Relaxed surfaces of PtSbAs (Pca21)

Miller indices refer to the conventional cell with roughly a = 6.2 Å, b = 6.2 Å, c = 6.2 Å. A slab's termination, or an adsorbate's site, needn't be the most stable one. Unless it was free, the lattice is the bulk crystal's, which may come from another functional.

A (010) slab (8 As, 8 Pt and 8 Sb atoms), relaxed in r2SCAN+rVV10:
24
Lattice="6.2425 0 0 0 6.2416 0 0 0 25.1958" pbc="T T F"
As 5.222 0.87 7.288
As 2.101 2.251 7.288
Pt 3.041 0.112 8.053
Pt 6.163 3.009 8.053
Sb 3.757 3.87 8.549
Sb 0.636 5.492 8.549
Sb 4.049 0.76 10.35
Sb 0.928 2.361 10.35
Pt 3.293 3.196 11.119
Pt 0.172 6.166 11.119
As 5.632 3.879 11.796
As 2.511 5.484 11.796
As 5.632 0.758 13.4
As 2.511 2.363 13.4
Pt 3.293 0.076 14.077
Pt 0.172 3.045 14.077
Sb 4.049 3.881 14.846
Sb 0.928 5.482 14.846
Sb 3.757 0.749 16.647
Sb 0.636 2.372 16.647
Pt 3.041 3.233 17.142
Pt 6.163 6.129 17.142
As 5.222 3.991 17.907
As 2.101 5.372 17.907

A (010) slab (8 As, 8 Pt and 8 Sb atoms), relaxed in r2SCAN+rVV10:
24
Lattice="6.2425 0 0 0 6.2416 0 0 0 25.0682" pbc="T T F"
Sb 4.141 0.846 7.185
Sb 1.02 2.274 7.185
Pt 3.282 3.151 8.187
Pt 0.161 6.211 8.187
As 5.617 3.876 8.549
As 2.495 5.486 8.549
As 5.275 0.792 10.205
As 2.153 2.329 10.205
Pt 2.987 0.045 10.899
Pt 6.108 3.076 10.899
Sb 3.694 3.853 11.669
Sb 0.573 5.509 11.669
Sb 3.694 0.732 13.399
Sb 0.573 2.388 13.399
Pt 2.987 3.166 14.169
Pt 6.108 6.197 14.169
As 5.275 3.913 14.863
As 2.153 5.45 14.863
As 5.617 0.755 16.52
As 2.495 2.365 16.52
Pt 3.282 0.031 16.881
Pt 0.161 3.09 16.881
Sb 4.141 3.967 17.883
Sb 1.02 5.395 17.883

A (001) slab (8 As, 8 Pt and 8 Sb atoms), relaxed in r2SCAN+rVV10 with the first 12 atoms held:
24
Lattice="6.2352 0 0 0 6.2416 0 0 0 25.148" pbc="T T F"
As 2.34 0.766 10.261
As 3.895 3.887 10.261
Pt 1.635 3.069 11.048
Pt 4.601 6.19 11.048
Sb 5.394 2.383 11.766
Sb 0.841 5.504 11.766
As 2.34 2.355 13.382
As 3.895 5.476 13.382
Pt 1.635 0.052 14.169
Pt 4.601 3.173 14.169
Sb 5.394 0.738 14.887
Sb 0.841 3.858 14.887
As 2.448 1.976 7.272
As 3.787 5.097 7.272
Pt 4.549 2.942 8.115
Pt 1.687 6.063 8.115
Sb 5.402 0.503 8.542
Sb 0.834 3.624 8.542
As 2.325 0.443 16.586
As 3.91 3.564 16.586
Pt 1.606 2.748 17.08
Pt 4.629 5.869 17.08
Sb 5.482 1.93 18.004
Sb 0.753 5.05 18.004

A (100) slab (8 As, 8 Pt and 8 Sb atoms), relaxed in r2SCAN+rVV10:
24
Lattice="6.2352 0 0 0 6.2425 0 0 0 25.1739" pbc="T T F"
Sb 0.581 0.828 7.196
As 3.627 2.235 7.292
Pt 4.472 0.066 8.086
Pt 1.528 3.1 8.174
Sb 5.288 3.864 8.541
As 2.203 5.477 8.595
Sb 5.595 0.779 10.302
As 2.524 2.349 10.285
Pt 1.786 0.019 10.979
Pt 4.752 3.172 11.077
Sb 0.994 3.869 11.741
As 4.061 5.501 11.767
Sb 0.994 0.748 13.433
As 4.061 2.379 13.407
Pt 4.752 0.051 14.097
Pt 1.786 3.141 14.195
Sb 5.595 3.9 14.872
As 2.524 5.47 14.888
Sb 5.288 0.743 16.633
As 2.203 2.356 16.579
Pt 1.528 6.222 17
Pt 4.472 3.188 17.088
As 3.627 5.356 17.882
Sb 0.581 3.949 17.978
